Relaxed surfaces of LuPtPb (F-43m)

Miller indices refer to the conventional cell with roughly a = 6.5 Å. A slab's termination, or an adsorbate's site, needn't be the most stable one. Unless it was free, the lattice is the bulk crystal's, which may come from another functional.

A (100) slab (6 Lu, 6 Pb and 6 Pt atoms), relaxed in RPBE:
18
Lattice="6.7465 0 0 0 6.7465 0 0 0 25.3598" pbc="T T F"
Pt 1.687 5.06 7.922
Pb 3.549 0.171 9.095
Pb 6.57 3.203 9.095
Lu 3.237 3.504 9.467
Lu 0.137 6.615 9.467
Pt 1.687 1.687 10.991
Pt 5.06 5.06 10.971
Lu 3.369 0 12.68
Pb 6.721 0 12.68
Lu 0.004 3.373 12.68
Pb 3.399 3.373 12.68
Pt 5.06 1.687 14.389
Pt 1.687 5.06 14.369
Lu 0.137 0.131 15.893
Lu 3.237 3.242 15.893
Pb 6.57 3.544 16.265
Pb 3.549 6.576 16.265
Pt 1.687 1.687 17.437

A (100) slab with C added as an adsorbate (1 C, 6 Lu, 6 Pb and 6 Pt atoms), relaxed in RPBE with the first 11 atoms held:
19
Lattice="6.7465 0 0 0 6.7465 0 0 0 25.3598" pbc="T T F"
Pt 1.687 5.06 6.672
Pb 3.549 0.171 7.845
Pb 6.57 3.203 7.845
Lu 3.237 3.504 8.217
Lu 0.137 6.615 8.217
Pt 1.687 1.687 9.741
Pt 5.06 5.06 9.721
Lu 3.369 0 11.43
Pb 6.721 0 11.43
Lu 0.004 3.373 11.43
Pb 3.399 3.373 11.43
Pt 5.06 1.686 13.118
Pt 1.687 5.059 13.106
Lu 3.419 3.424 14.76
Lu 6.704 6.695 14.761
Pb 6.693 3.417 14.865
Pb 3.431 6.7 14.864
C 5.062 5.058 15.304
Pt 1.689 1.685 16.231

A (100) slab with C added as an adsorbate (1 C, 6 Lu, 6 Pb and 6 Pt atoms), relaxed in RPBE with the first 11 atoms held:
19
Lattice="6.7465 0 0 0 6.7465 0 0 0 25.3598" pbc="T T F"
Pt 1.687 5.06 6.672
Pb 3.549 0.171 7.845
Pb 6.57 3.203 7.845
Lu 3.237 3.504 8.217
Lu 0.137 6.615 8.217
Pt 1.687 1.687 9.741
Pt 5.06 5.06 9.721
Lu 3.369 0 11.43
Pb 6.721 0 11.43
Lu 0.004 3.373 11.43
Pb 3.399 3.373 11.43
Pt 1.687 5.06 12.951
Pt 5.06 1.687 13.15
Lu 0.159 0.113 14.729
Lu 3.215 3.26 14.729
C 1.687 5.06 15.011
Pb 6.531 3.577 15.451
Pb 3.588 6.543 15.451
Pt 1.687 1.687 16.309

A (100) slab with CH3 added as an adsorbate (1 C, 3 H, 6 Lu, 6 Pb and 6 Pt atoms), relaxed in RPBE with the first 11 atoms held:
22
Lattice="6.7465 0 0 0 6.7465 0 0 0 25.3598" pbc="T T F"
Pt 1.687 5.06 6.672
Pb 3.549 0.171 7.845
Pb 6.57 3.203 7.845
Lu 3.237 3.504 8.217
Lu 0.137 6.615 8.217
Pt 1.687 1.687 9.741
Pt 5.06 5.06 9.721
Lu 3.369 0 11.43
Pb 6.721 0 11.43
Lu 0.004 3.373 11.43
Pb 3.399 3.373 11.43
Pt 5.052 1.652 13.149
Pt 1.72 5.07 13.128
Lu 0.182 0.155 14.669
Lu 3.223 3.211 14.67
Pb 6.639 3.478 14.941
Pb 3.585 6.547 14.892
Pt 1.704 1.696 16.356
H 3.686 0.76 18.044
C 2.596 0.887 18.072
H 2.138 6.668 18.333
H 2.345 1.626 18.854
